Relaxed surfaces of Ag10Te (P4/nmm)

Miller indices refer to the conventional cell with roughly a = 4.2 Å, c = 23.1 Å. A slab's termination, or an adsorbate's site, needn't be the most stable one. Unless it was free, the lattice is the bulk crystal's, which may come from another functional.

A (001) slab (20 Ag and 2 Te atoms), relaxed in r2SCAN+rVV10:
22
Lattice="4.1355 0 0 0 4.1355 0 0 0 34.8757" pbc="T T F"
Te 2.068 0 7.176
Ag 0 2.068 7.436
Ag 0 0 9.475
Ag 2.068 2.068 9.475
Ag 2.068 0 11.474
Ag 0 2.068 11.467
Ag 0 0 13.466
Ag 2.068 2.068 13.466
Ag 2.068 0 15.454
Ag 0 2.068 15.452
Ag 0 0 17.438
Ag 2.068 2.068 17.438
Ag 2.068 0 19.424
Ag 0 2.068 19.422
Ag 0 0 21.41
Ag 2.068 2.068 21.41
Ag 2.068 0 23.408
Ag 0 2.068 23.402
Ag 0 0 25.4
Ag 2.068 2.068 25.4
Ag 2.068 0 27.44
Te 0 2.068 27.7

A (115) slab (100 Ag and 10 Te atoms), relaxed in r2SCAN+rVV10:
110
Lattice="5.8485 0 0 2.9242 27.5356 0 0 0 25.9818" pbc="T T F"
Te 1.467 7.659 6.893
Ag 4.391 7.797 7.256
Ag 2.922 5.195 7.454
Ag 5.863 5.195 7.454
Ag 1.468 2.747 7.774
Ag 4.392 2.762 7.77
Ag 2.934 0.311 8.005
Ag 5.847 0.311 8.005
Te 4.386 10.714 8.034
Ag 4.39 25.409 8.143
Ag 7.314 25.406 8.141
Ag 2.928 22.951 8.227
Ag 5.85 22.951 8.227
Ag 4.388 20.487 8.307
Ag 7.312 20.49 8.3
Ag 1.463 10.427 8.397
Ag 2.922 18.02 8.378
Ag 5.851 18.02 8.379
Ag 2.888 13.093 8.479
Ag 5.883 13.094 8.479
Ag 7.31 15.545 8.459
Ag 4.386 15.555 8.458
Ag 1.468 6.348 9.648
Te 4.393 6.412 9.822
Ag 2.925 3.75 10.012
Ag 5.859 3.748 10.013
Ag 1.467 1.259 10.284
Ag 4.391 1.274 10.299
Ag 4.388 23.849 10.543
Ag 7.313 23.85 10.534
Ag 2.926 26.327 10.454
Ag 5.854 26.327 10.454
Ag 2.921 21.37 10.617
Ag 5.854 21.369 10.617
Ag 4.386 18.894 10.69
Ag 7.311 18.881 10.686
Ag 2.938 11.437 10.85
Ag 5.829 11.436 10.849
Ag 4.385 13.915 10.837
Ag 7.309 13.903 10.819
Ag 2.927 16.404 10.763
Ag 5.844 16.404 10.763
Te 1.458 8.922 10.977
Ag 4.381 8.993 10.994
Ag 4.394 4.637 12.347
Te 1.469 4.78 12.348
Ag 2.921 2.161 12.581
Ag 5.862 2.161 12.582
Ag 2.923 24.745 12.844
Ag 5.854 24.746 12.845
Ag 4.39 27.237 12.765
Ag 7.314 27.225 12.767
Ag 4.387 22.261 12.916
Ag 7.312 22.267 12.921
Ag 2.922 19.772 12.991
Ag 5.851 19.772 12.991
Ag 2.919 14.798 13.137
Ag 5.85 14.799 13.137
Ag 4.385 17.282 13.066
Ag 7.309 17.277 13.061
Ag 1.459 12.319 13.215
Ag 4.383 12.307 13.217
Ag 2.927 9.847 13.4
Ag 5.835 9.848 13.4
Te 4.379 7.228 13.633
Ag 1.455 7.371 13.635
Ag 1.467 3.016 14.987
Te 4.39 3.086 15.004
Ag 2.911 0.572 15.132
Ag 5.868 0.572 15.133
Ag 4.388 25.629 15.145
Ag 2.929 23.14 15.219
Ag 5.846 23.14 15.219
Ag 7.312 25.641 15.163
Ag 4.386 20.649 15.292
Ag 7.31 20.663 15.296
Ag 4.384 15.695 15.438
Ag 7.308 15.694 15.447
Ag 2.919 18.175 15.365
Ag 5.851 18.174 15.365
Ag 2.919 13.217 15.527
Ag 5.846 13.217 15.527
Ag 1.458 10.735 15.683
Ag 4.381 10.75 15.698
Ag 2.924 8.259 15.97
Ag 5.837 8.26 15.969
Te 1.456 5.596 16.16
Ag 4.38 5.66 16.334
Ag 4.387 23.988 17.524
Ag 7.311 23.998 17.523
Ag 2.889 26.45 17.503
Ag 5.885 26.451 17.503
Ag 4.386 1.582 17.585
Ag 2.922 21.524 17.603
Ag 5.851 21.524 17.603
Ag 4.385 19.057 17.675
Ag 7.309 19.054 17.682
Ag 4.383 14.134 17.839
Ag 7.307 14.138 17.841
Ag 2.923 16.593 17.755
Ag 5.845 16.593 17.755
Te 1.462 1.294 17.948
Ag 2.914 11.697 17.977
Ag 5.85 11.697 17.976
Ag 1.457 9.246 18.212
Ag 4.381 9.262 18.208
Ag 2.927 6.814 18.528
Ag 5.834 6.814 18.528
Ag 1.458 4.211 18.726
Te 4.381 4.35 19.089

A (100) slab (60 Ag and 6 Te atoms), relaxed in r2SCAN+rVV10 with the first 22 atoms held:
66
Lattice="4.1355 0 0 0 23.3331 0 0 0 24.7387" pbc="T T F"
Ag 0 0 11.335
Ag 2.068 1.999 11.335
Ag 0 3.993 11.335
Ag 2.068 5.986 11.335
Ag 0 7.99 11.335
Te 2.068 10.238 11.335
Ag 2.068 13.239 11.335
Ag 0 15.343 11.335
Ag 2.068 17.335 11.335
Ag 0 19.34 11.335
Ag 2.068 21.331 11.335
Ag 2.068 0 13.403
Ag 0 2.002 13.403
Ag 2.068 3.993 13.403
Ag 0 5.998 13.403
Ag 2.068 7.99 13.403
Ag 0 10.094 13.403
Te 0 13.095 13.403
Ag 2.068 15.343 13.403
Ag 0 17.347 13.403
Ag 2.068 19.34 13.403
Ag 0 21.334 13.403
Te 2.068 9.305 6.282
Ag 0 0.008 7.261
Ag 2.068 1.991 7.26
Ag 0 3.987 7.279
Ag 2.068 5.908 7.3
Ag 0 7.832 7.253
Ag 0 15.506 7.316
Ag 2.068 17.416 7.291
Ag 0 19.362 7.263
Ag 2.068 21.342 7.256
Ag 2.068 11.469 7.867
Te 0 13.112 8.866
Ag 0 10.022 9.174
Ag 2.068 0.001 9.287
Ag 0 1.986 9.286
Ag 2.068 3.965 9.297
Ag 0 5.974 9.329
Ag 2.068 8.031 9.258
Ag 2.068 15.319 9.31
Ag 0 17.38 9.318
Ag 2.068 19.379 9.303
Ag 0 21.344 9.276
Ag 0 3.954 15.435
Ag 2.068 5.953 15.421
Ag 0 8.014 15.428
Ag 2.068 17.359 15.41
Ag 0 19.368 15.442
Ag 0 -0.001 15.452
Ag 2.068 1.989 15.463
Ag 0 15.302 15.481
Ag 2.068 21.347 15.453
Ag 2.068 13.311 15.564
Te 2.068 10.222 15.872
Ag 0 11.864 16.872
Ag 0 5.917 17.448
Ag 2.068 7.827 17.422
Ag 0 17.425 17.439
Ag 0 1.991 17.483
Ag 2.068 3.971 17.476
Ag 2.068 15.501 17.486
Ag 2.068 19.346 17.459
Ag 0 21.342 17.479
Ag 2.068 23.325 17.478
Te 0 14.028 18.457

A (113) slab (80 Ag and 8 Te atoms), relaxed in r2SCAN+rVV10:
88
Lattice="5.8485 0 0 2.9242 24.9278 0 0 0 25.422" pbc="T T F"
Ag 2.921 17.022 7.364
Ag 5.853 17.022 7.364
Te 1.46 6.796 7.704
Ag 4.388 14.649 7.886
Ag 7.312 14.642 7.882
Ag 4.384 6.932 8.059
Ag 4.386 23.261 8.233
Ag 7.31 23.259 8.229
Te 4.39 9.894 8.422
Ag 2.885 12.264 8.405
Ag 5.892 12.266 8.404
Ag 2.907 4.465 8.741
Ag 5.861 4.465 8.742
Ag 2.922 20.86 8.698
Ag 5.85 20.86 8.697
Ag 1.466 9.6 8.862
Ag 4.387 18.493 9.272
Ag 7.311 18.485 9.278
Ag 1.46 2.119 9.492
Ag 4.384 2.138 9.483
Ag 2.933 16.024 9.966
Ag 5.842 16.024 9.966
Ag 2.919 24.711 10.162
Ag 5.852 24.711 10.162
Ag 4.388 13.569 10.534
Ag 7.312 13.566 10.519
Ag 1.459 6.022 10.661
Ag 4.386 22.228 10.803
Ag 7.31 22.236 10.809
Te 4.383 6.076 10.859
Ag 5.834 11.129 11.05
Ag 2.942 11.129 11.05
Ag 2.925 19.79 11.371
Ag 5.848 19.79 11.37
Ag 2.916 3.515 11.53
Ag 5.851 3.514 11.531
Te 1.465 8.714 11.716
Ag 4.389 8.774 11.746
Ag 4.387 17.384 11.995
Ag 7.311 17.379 11.987
Ag 1.461 1.108 12.256
Ag 4.385 1.129 12.255
Ag 2.921 14.928 12.584
Ag 5.853 14.928 12.584
Ag 2.927 23.607 12.838
Ag 5.844 23.607 12.838
Ag 4.388 12.479 13.167
Ag 7.312 12.5 13.166
Ag 4.386 21.156 13.435
Ag 7.31 21.151 13.427
Ag 4.383 4.833 13.676
Te 1.46 4.894 13.706
Ag 2.921 10.094 13.891
Ag 5.856 10.093 13.891
Ag 2.924 18.746 14.051
Ag 5.849 18.745 14.051
Ag 2.939 2.479 14.372
Ag 5.831 2.478 14.372
Te 4.389 7.531 14.563
Ag 4.387 16.299 14.613
Ag 7.311 16.307 14.619
Ag 1.465 7.585 14.761
Ag 1.461 0.042 14.903
Ag 4.385 0.039 14.888
Ag 2.93 13.824 15.26
Ag 5.845 13.825 15.26
Ag 2.916 22.511 15.456
Ag 5.855 22.511 15.456
Ag 1.464 11.489 15.93
Ag 4.389 11.47 15.938
Ag 4.386 20.05 16.144
Ag 7.31 20.042 16.15
Ag 1.458 4.008 16.56
Ag 2.912 9.143 16.68
Ag 5.866 9.142 16.68
Ag 2.926 17.675 16.724
Ag 5.847 17.675 16.725
Ag 2.881 1.342 17.018
Ag 5.888 1.343 17.017
Te 4.382 3.714 17
Ag 4.387 15.277 17.193
Ag 7.311 15.274 17.189
Ag 4.389 6.676 17.363
Ag 4.385 23.893 17.54
Ag 7.309 23.886 17.536
Te 1.464 6.811 17.718
Ag 2.927 21.513 18.058
Ag 5.844 21.513 18.058

A (114) slab (80 Ag and 8 Te atoms), relaxed in r2SCAN+rVV10 with the first 34 atoms held:
88
Lattice="5.8485 0 0 0 26.1008 0 0 0 24.6656" pbc="T T F"
Ag 1.462 14.842 10.445
Ag 4.386 14.852 10.45
Ag 1.462 2.075 10.587
Ag 4.386 2.086 10.593
Ag 0 12.405 10.859
Ag 2.924 12.405 10.859
Ag 0 25.739 11.001
Ag 2.924 25.739 11.001
Te 1.462 9.741 11.159
Ag 4.386 9.87 11.224
Ag 1.462 23.304 11.416
Ag 4.386 23.301 11.415
Ag 0 20.859 11.826
Ag 2.924 20.859 11.826
Ag 1.462 18.414 12.236
Ag 4.386 18.417 12.237
Ag 4.386 5.747 12.428
Te 1.462 5.876 12.493
Ag 0 15.979 12.651
Ag 2.924 15.979 12.651
Ag 0 3.212 12.793
Ag 2.924 3.212 12.793
Ag 1.462 13.542 13.065
Ag 4.386 13.531 13.059
Ag 1.462 0.775 13.207
Ag 4.386 0.765 13.202
Ag 0 11.095 13.473
Ag 2.924 11.095 13.473
Ag 0 24.429 13.615
Ag 2.924 24.429 13.615
Te 4.386 8.43 13.773
Ag 1.462 8.559 13.838
Ag 1.462 21.99 14.029
Ag 4.386 21.993 14.03
Te 1.462 8.3 6.9
Ag 4.386 8.412 7.175
Ag 0.015 5.856 7.626
Ag 2.909 5.856 7.626
Ag 0.005 18.495 7.569
Ag 2.919 18.495 7.569
Ag 1.462 16.082 7.892
Ag 4.386 16.091 7.892
Ag 1.462 3.41 8.064
Ag 4.386 3.431 8.064
Te 4.386 11.286 8.117
Ag 0.035 13.668 8.26
Ag 2.889 13.668 8.26
Ag 2.929 0.95 8.41
Ag 5.844 0.95 8.41
Ag 1.462 11.042 8.492
Ag 1.462 24.621 8.809
Ag 4.386 24.62 8.821
Ag 2.925 22.197 9.204
Ag 5.848 22.197 9.204
Ag 1.462 19.793 9.605
Ag 4.386 19.796 9.603
Ag 1.462 7.244 9.697
Te 4.386 7.305 9.875
Ag 2.928 17.3 10.083
Ag 5.844 17.3 10.083
Ag 0.005 4.6 10.227
Ag 2.919 4.6 10.227
Ag 0 19.555 14.412
Ag 2.924 19.555 14.412
Ag 1.462 17.099 14.803
Ag 4.386 17.097 14.797
Ag 1.462 4.542 15.118
Ag 2.928 14.597 15.283
Ag 5.845 14.597 15.283
Ag 0.034 1.915 15.399
Ag 2.89 1.915 15.399
Te 4.386 4.308 15.513
Ag 1.462 12.189 15.676
Ag 4.386 12.169 15.691
Ag 1.462 25.599 15.786
Ag 4.386 25.588 15.785
Ag 0.017 9.745 16.057
Ag 2.907 9.745 16.057
Ag 0.004 23.168 16.208
Ag 2.92 23.168 16.208
Ag 4.386 7.179 16.426
Te 1.462 7.276 16.639
Ag 1.462 20.738 16.603
Ag 4.386 20.74 16.597
Ag 2.925 18.325 16.988
Ag 5.848 18.325 16.988
Ag 1.462 15.908 17.306
Ag 4.386 15.91 17.308

A (114) slab (80 Ag and 8 Te atoms), relaxed in r2SCAN+rVV10 with the first 38 atoms held:
88
Lattice="5.8485 0 0 0 26.1008 0 0 0 24.4467" pbc="T T F"
Ag 0 14.668 10.229
Ag 2.924 14.668 10.229
Ag 0 1.901 10.371
Ag 2.924 1.901 10.371
Ag 1.462 12.221 10.637
Ag 4.386 12.231 10.643
Ag 1.462 25.555 10.78
Ag 4.386 25.566 10.785
Ag 0 9.784 11.052
Ag 2.924 9.784 11.052
Ag 0 23.118 11.194
Ag 2.924 23.118 11.194
Te 1.462 7.12 11.352
Ag 4.386 7.249 11.416
Ag 1.462 20.683 11.608
Ag 4.386 20.68 11.607
Ag 0 18.238 12.018
Ag 2.924 18.238 12.018
Ag 1.462 15.793 12.428
Ag 4.386 15.796 12.43
Ag 4.386 3.126 12.621
Te 1.462 3.255 12.685
Ag 0 13.358 12.843
Ag 2.924 13.358 12.843
Ag 0 0.591 12.985
Ag 2.924 0.591 12.985
Ag 1.462 10.921 13.257
Ag 4.386 10.91 13.252
Ag 4.386 24.245 13.394
Ag 1.462 24.255 13.399
Ag 0 8.474 13.666
Ag 2.924 8.474 13.666
Ag 0 21.808 13.808
Ag 2.924 21.808 13.808
Te 4.386 5.81 13.966
Ag 1.462 5.938 14.03
Ag 1.462 19.37 14.221
Ag 4.386 19.372 14.223
Te 1.462 5.7 7.141
Ag 1.462 18.324 7.343
Ag 4.386 18.321 7.35
Ag 4.386 5.796 7.395
Ag 0.003 15.91 7.659
Ag 2.921 15.91 7.659
Ag 0.015 3.232 7.818
Ag 2.909 3.232 7.818
Ag 1.462 13.484 8.066
Ag 4.386 13.495 8.064
Ag 1.462 0.775 8.203
Ag 4.386 0.793 8.194
Te 4.386 8.683 8.329
Ag 0.036 11.065 8.45
Ag 2.888 11.065 8.45
Ag 2.93 24.435 8.597
Ag 5.843 24.435 8.597
Ag 1.462 8.429 8.694
Ag 1.462 22.018 8.976
Ag 4.386 22.015 8.987
Ag 0.002 19.61 9.389
Ag 2.922 19.61 9.389
Ag 1.462 4.579 9.928
Ag 1.462 17.113 9.858
Ag 4.386 17.117 9.861
Te 4.386 4.659 10.083
Ag 0.002 16.92 14.584
Ag 2.922 16.92 14.584
Ag 1.462 14.414 15.069
Ag 4.386 14.42 15.06
Ag 1.462 1.939 15.316
Ag 2.929 12.019 15.464
Ag 5.843 12.019 15.464
Ag 0.036 25.406 15.586
Ag 2.888 25.406 15.586
Te 4.386 1.691 15.722
Ag 1.462 9.594 15.842
Ag 4.386 9.575 15.86
Ag 1.462 22.984 15.973
Ag 4.386 22.975 15.977
Ag 0.017 7.145 16.242
Ag 2.907 7.145 16.242
Ag 0.003 20.552 16.396
Ag 2.921 20.552 16.396
Ag 4.386 4.575 16.627
Te 1.462 4.664 16.822
Ag 1.462 18.131 16.79
Ag 4.386 18.132 16.786
Ag 2.925 15.718 17.094
Ag 5.847 15.718 17.094

A (113) slab (80 Ag and 8 Te atoms), relaxed in r2SCAN+rVV10 with the first 36 atoms held:
88
Lattice="5.8485 0 0 2.9242 24.9278 0 0 0 25.2753" pbc="T T F"
Ag 1.462 0.33 10.605
Ag 4.386 0.327 10.604
Ag 4.386 8.934 10.716
Te 1.462 9.068 10.766
Ag 2.924 14.361 11.194
Ag 5.848 14.361 11.194
Ag 2.924 6.45 11.344
Ag 5.848 6.45 11.344
Ag 2.924 22.87 11.269
Ag 5.848 22.87 11.269
Te 4.386 11.743 11.772
Ag 1.462 11.878 11.823
Ag 4.386 20.481 11.933
Ag 7.311 20.484 11.934
Ag 1.462 4.071 12.011
Ag 4.386 4.06 12.007
Ag 2.924 18.103 12.601
Ag 5.848 18.103 12.601
Ag 2.924 1.679 12.674
Ag 5.848 1.679 12.674
Ag 4.386 15.723 13.268
Ag 7.311 15.711 13.264
Ag 4.386 24.226 13.341
Ag 7.311 24.229 13.342
Ag 1.462 7.905 13.453
Te 4.386 8.039 13.503
Ag 2.924 13.332 13.931
Ag 5.848 13.332 13.931
Ag 2.924 21.84 14.006
Ag 5.848 21.84 14.006
Ag 2.924 5.421 14.081
Ag 5.848 5.421 14.081
Te 1.462 10.714 14.509
Ag 4.386 10.849 14.56
Ag 4.386 19.455 14.671
Ag 7.311 19.452 14.67
Ag 2.925 3.69 7.362
Ag 5.848 3.69 7.362
Te 4.386 9.947 7.793
Ag 1.462 1.316 7.919
Ag 4.386 1.317 7.922
Ag 1.462 10.043 7.996
Ag 4.386 17.7 7.969
Ag 7.311 17.706 7.958
Ag 2.967 15.342 8.481
Ag 5.806 15.342 8.481
Ag 2.939 7.54 8.603
Ag 5.833 7.54 8.603
Te 7.311 12.992 8.587
Ag 2.926 23.877 8.557
Ag 5.847 23.877 8.557
Ag 4.386 12.772 8.998
Ag 1.462 5.186 9.241
Ag 4.386 21.512 9.191
Ag 7.311 21.524 9.182
Ag 4.386 5.166 9.26
Ag 2.92 19.183 9.853
Ag 5.853 19.183 9.853
Ag 2.919 2.726 9.982
Ag 5.854 2.726 9.982
Ag 4.386 16.738 10.578
Ag 7.311 16.751 10.583
Ag 1.462 3.031 14.693
Ag 4.386 3.044 14.697
Ag 2.919 17.057 15.293
Ag 5.854 17.057 15.293
Ag 2.92 0.599 15.422
Ag 5.853 0.599 15.422
Ag 4.386 14.616 16.015
Ag 7.311 14.596 16.035
Ag 4.386 23.186 16.093
Ag 7.311 23.198 16.084
Ag 4.386 7.011 16.277
Te 1.462 6.79 16.688
Ag 2.939 12.242 16.673
Ag 5.833 12.242 16.673
Ag 2.923 20.833 16.718
Ag 5.85 20.833 16.718
Ag 2.967 4.44 16.794
Ag 5.806 4.44 16.794
Ag 1.462 2.076 17.317
Ag 4.386 2.083 17.307
Ag 1.462 9.739 17.279
Ag 4.386 18.465 17.354
Ag 7.311 18.466 17.356
Te 4.386 9.835 17.482
Ag 2.925 16.092 17.913
Ag 5.848 16.092 17.913

A (114) slab (80 Ag and 8 Te atoms), relaxed in r2SCAN+rVV10:
88
Lattice="5.8485 0 0 0 26.1008 0 0 0 24.8566" pbc="T T F"
Te 4.385 9.561 7.458
Ag 0.015 24.767 7.516
Ag 1.464 22.361 7.749
Ag 4.386 22.366 7.744
Ag 1.461 9.711 7.892
Ag 2.926 19.937 8.043
Ag 5.846 19.918 8.032
Ag 2.939 7.181 8.317
Ag 5.832 7.181 8.317
Te 1.459 12.66 8.421
Ag 1.464 17.493 8.371
Ag 4.382 17.486 8.371
Ag 2.961 15.052 8.637
Ag 5.807 15.051 8.637
Ag 4.382 12.328 8.811
Ag 1.459 4.802 8.871
Ag 4.389 4.786 8.882
Ag 0.004 2.363 9.231
Ag 2.919 2.379 9.253
Ag 1.472 26.043 9.52
Ag 4.375 26.043 9.506
Ag 5.843 23.536 9.937
Ag 2.925 23.584 9.851
Ag 1.47 21.061 10.249
Ag 4.379 21.052 10.244
Ag 4.386 8.499 10.39
Te 1.461 8.535 10.573
Ag 0.004 18.588 10.573
Ag 2.919 18.584 10.58
Ag 1.458 16.11 10.9
Ag 4.389 16.1 10.883
Ag 2.929 5.969 11.04
Ag 5.844 5.969 11.042
Ag 0.011 13.629 11.141
Ag 2.914 13.629 11.133
Ag 1.459 3.509 11.47
Ag 4.39 3.492 11.467
Te 4.389 11.125 11.53
Ag 1.463 11.214 11.501
Ag 2.929 1.001 11.756
Ag 5.844 1.011 11.764
Ag 1.466 24.646 12.084
Ag 4.383 24.648 12.094
Ag 0 22.163 12.436
Ag 2.924 22.176 12.421
Ag 1.458 19.692 12.773
Ag 4.39 19.691 12.763
Ag 2.928 17.227 13.093
Ag 5.844 17.237 13.101
Te 4.383 7.112 13.327
Ag 1.461 7.024 13.356
Ag 1.465 14.729 13.386
Ag 4.383 14.746 13.39
Ag 0.011 4.609 13.723
Ag 2.913 4.609 13.716
Ag 2.928 12.269 13.814
Ag 5.844 12.269 13.817
Ag 1.467 2.128 13.956
Ag 4.384 2.138 13.973
Te 1.463 9.703 14.284
Ag 0.005 25.755 14.276
Ag 2.921 25.751 14.284
Ag 4.387 9.739 14.466
Ag 1.455 23.278 14.607
Ag 4.394 23.287 14.612
Ag 2.93 20.803 14.919
Ag 5.847 20.755 15.006
Ag 1.452 18.296 15.337
Ag 4.398 18.296 15.351
Ag 0.005 15.859 15.603
Ag 2.92 15.875 15.626
Ag 4.39 5.91 16.045
Ag 1.465 13.436 15.986
Ag 4.384 13.452 15.975
Ag 2.966 3.187 16.22
Ag 5.811 3.186 16.219
Te 1.466 5.578 16.436
Ag 1.46 0.745 16.485
Ag 4.391 0.752 16.486
Ag 2.941 11.057 16.54
Ag 5.834 11.057 16.539
Ag 2.927 24.421 16.824
Ag 5.847 24.401 16.813
Ag 1.463 8.527 16.964
Ag 1.46 21.978 17.108
Ag 4.387 21.973 17.113
Ag 2.909 19.572 17.341
Te 4.388 8.677 17.398

A (201) slab (100 Ag and 10 Te atoms), relaxed in r2SCAN+rVV10 with the first 42 atoms held:
110
Lattice="4.1355 0 0 0 46.8491 0 0 0 24.5127" pbc="T T F"
Ag 0 3.612 10.317
Ag 2.068 27.037 10.317
Ag 2.068 5.598 10.493
Ag 0 29.034 10.494
Ag 0 7.594 10.67
Ag 2.068 31.019 10.67
Te 2.068 9.833 10.869
Ag 0 33.114 10.856
Ag 2.068 12.822 11.134
Te 0 36.104 11.121
Ag 0 14.918 11.319
Ag 2.068 38.342 11.319
Ag 2.068 16.902 11.495
Ag 0 40.339 11.496
Ag 0 18.9 11.672
Ag 2.068 42.324 11.672
Ag 2.068 20.883 11.848
Ag 0 44.311 11.848
Ag 0 22.877 12.025
Ag 2.068 46.301 12.025
Ag 0 1.447 12.201
Ag 2.068 24.868 12.201
Ag 2.068 3.43 12.377
Ag 0 26.854 12.377
Ag 0 5.427 12.554
Ag 2.068 28.84 12.553
Ag 2.068 7.412 12.73
Ag 0 30.836 12.73
Ag 0 9.507 12.916
Te 2.068 33.075 12.928
Te 0 12.497 13.181
Ag 2.068 36.064 13.193
Ag 2.068 14.735 13.379
Ag 0 38.16 13.379
Ag 0 16.732 13.556
Ag 2.068 40.144 13.555
Ag 2.068 18.717 13.732
Ag 0 42.142 13.732
Ag 0 20.703 13.908
Ag 2.068 44.125 13.908
Ag 2.068 22.694 14.084
Ag 0 46.119 14.084
Ag 0 15.361 7.358
Ag 2.068 38.628 7.432
Ag 2.068 17.283 7.5
Ag 0 40.611 7.548
Ag 0 19.253 7.626
Ag 2.068 42.637 7.636
Ag 2.068 21.249 7.783
Ag 0 44.66 7.79
Ag 0 23.25 7.962
Ag 2.068 46.652 7.968
Ag 0 1.806 8.136
Ag 2.068 25.23 8.137
Ag 2.068 3.795 8.308
Ag 0 27.232 8.308
Ag 0 5.794 8.478
Ag 2.068 29.2 8.498
Te 2.068 33.242 8.583
Ag 2.068 7.767 8.675
Ag 0 31.242 8.651
Te 0 12.904 8.774
Ag 0 9.901 8.864
Ag 2.068 36.2 9.004
Ag 2.068 14.967 9.285
Ag 0 38.31 9.26
Ag 0 17.091 9.499
Ag 2.068 40.477 9.497
Ag 2.068 19.104 9.638
Ag 0 42.502 9.629
Ag 0 21.074 9.793
Ag 2.068 44.493 9.798
Ag 2.068 23.061 9.976
Ag 0 46.482 9.973
Ag 2.068 1.629 10.149
Ag 0 25.05 10.143
Ag 2.068 1.235 14.26
Ag 0 24.663 14.25
Ag 0 3.186 14.411
Ag 2.068 26.632 14.41
Ag 2.068 5.132 14.578
Ag 0 28.623 14.583
Ag 0 7.121 14.794
Ag 2.068 30.594 14.801
Ag 0 32.534 15.14
Te 2.068 9.124 15.301
Ag 2.068 38.172 15.472
Ag 0 14.862 15.569
Ag 2.068 16.68 15.589
Ag 0 40.075 15.585
Ag 2.068 12.92 15.691
Te 0 36.246 15.716
Ag 0 18.582 15.769
Ag 2.068 34.346 15.763
Ag 2.068 41.972 15.758
Ag 0 10.932 15.853
Ag 2.068 20.539 15.926
Ag 0 43.943 15.921
Ag 0 22.523 16.101
Ag 2.068 45.91 16.102
Ag 0 1.036 16.285
Ag 2.068 24.49 16.279
Ag 0 26.459 16.447
Ag 2.068 2.979 16.474
Ag 0 4.863 16.644
Ag 2.068 28.347 16.611
Ag 2.068 6.719 16.808
Ag 0 30.229 16.885
Te 2.068 32.063 17.423
Te 0 13.023 17.615

A (115) slab (100 Ag and 10 Te atoms), relaxed in r2SCAN+rVV10 with the first 44 atoms held:
110
Lattice="5.8485 0 0 2.9242 27.5356 0 0 0 26.7896" pbc="T T F"
Ag 4.386 7.777 11.321
Ag 2.924 5.218 11.443
Ag 5.848 5.218 11.443
Te 1.462 7.899 11.397
Ag 4.386 2.743 11.618
Ag 1.462 2.754 11.624
Ag 2.924 0.278 11.798
Ag 5.848 0.278 11.798
Ag 4.386 25.348 11.978
Ag 7.311 25.35 11.98
Ag 2.924 22.877 12.156
Ag 5.848 22.877 12.156
Ag 4.386 20.407 12.333
Ag 7.311 20.405 12.332
Ag 2.924 17.941 12.514
Ag 5.848 17.941 12.514
Ag 4.386 15.466 12.688
Ag 7.311 15.476 12.694
Te 4.386 10.32 12.914
Ag 2.924 13.001 12.869
Ag 5.848 13.001 12.869
Ag 1.462 10.442 12.991
Ag 1.462 6.224 13.799
Ag 2.924 3.665 13.921
Ag 5.848 3.665 13.921
Te 4.386 6.346 13.875
Ag 1.462 1.191 14.095
Ag 4.386 1.201 14.102
Ag 2.924 26.261 14.276
Ag 5.848 26.261 14.276
Ag 4.386 23.797 14.458
Ag 7.311 23.795 14.456
Ag 2.924 21.325 14.634
Ag 5.848 21.325 14.634
Ag 4.386 18.852 14.81
Ag 7.311 18.855 14.811
Ag 2.924 16.388 14.991
Ag 5.848 16.388 14.991
Ag 4.386 13.923 15.172
Ag 7.311 13.913 15.166
Ag 2.924 11.448 15.347
Ag 5.848 11.448 15.347
Te 1.462 8.768 15.392
Ag 4.386 8.89 15.469
Ag 2.908 25.867 7.4
Ag 4.382 23.472 7.486
Ag 7.298 23.471 7.479
Ag 2.914 21.035 7.612
Ag 5.846 21.05 7.616
Te 4.382 13.855 7.673
Ag 4.385 18.635 7.795
Ag 7.304 18.61 7.799
Ag 2.907 16.231 7.915
Ag 5.857 16.23 7.911
Ag 7.308 13.803 8.061
Te 4.386 9.187 8.61
Ag 1.462 9.251 8.749
Ag 2.935 6.716 8.991
Ag 5.839 6.718 8.99
Ag 1.46 4.277 9.157
Ag 4.388 4.263 9.174
Ag 2.917 1.828 9.331
Ag 5.849 1.809 9.311
Ag 4.398 26.926 9.493
Ag 7.285 26.937 9.487
Ag 2.916 24.437 9.74
Ag 5.849 24.48 9.68
Ag 7.302 21.945 9.9
Ag 4.39 21.955 9.899
Ag 2.924 19.468 10.072
Ag 5.845 19.465 10.075
Te 1.459 11.84 10.171
Ag 7.31 16.957 10.245
Ag 4.383 11.828 10.287
Ag 4.384 16.981 10.261
Ag 2.96 14.451 10.412
Ag 5.809 14.451 10.409
Ag 2.963 2.215 16.381
Ag 5.812 2.215 16.378
Ag 4.389 4.839 16.503
Ag 4.387 27.245 16.544
Ag 7.313 27.222 16.529
Te 1.465 4.826 16.619
Ag 2.925 24.734 16.718
Ag 5.852 24.737 16.715
Ag 7.307 22.248 16.891
Ag 4.395 22.257 16.89
Ag 2.933 19.765 17.049
Ag 5.847 19.722 17.11
Ag 4.412 17.265 17.302
Ag 7.299 17.276 17.296
Ag 5.855 14.839 17.459
Ag 2.923 14.858 17.478
Ag 1.465 12.39 17.632
Ag 4.385 12.404 17.616
Ag 2.934 9.948 17.8
Ag 5.838 9.95 17.798
Ag 1.462 7.415 18.04
Te 4.386 7.48 18.18
Ag 1.465 2.864 18.729
Ag 2.915 0.436 18.879
Ag 5.865 0.435 18.875
Ag 4.393 25.592 18.99
Ag 7.311 25.567 18.995
Te 4.391 2.812 19.117
Ag 2.934 23.167 19.177
Ag 5.851 23.152 19.174
Ag 4.399 20.731 19.31
Ag 7.315 20.73 19.304
Ag 2.94 18.335 19.39
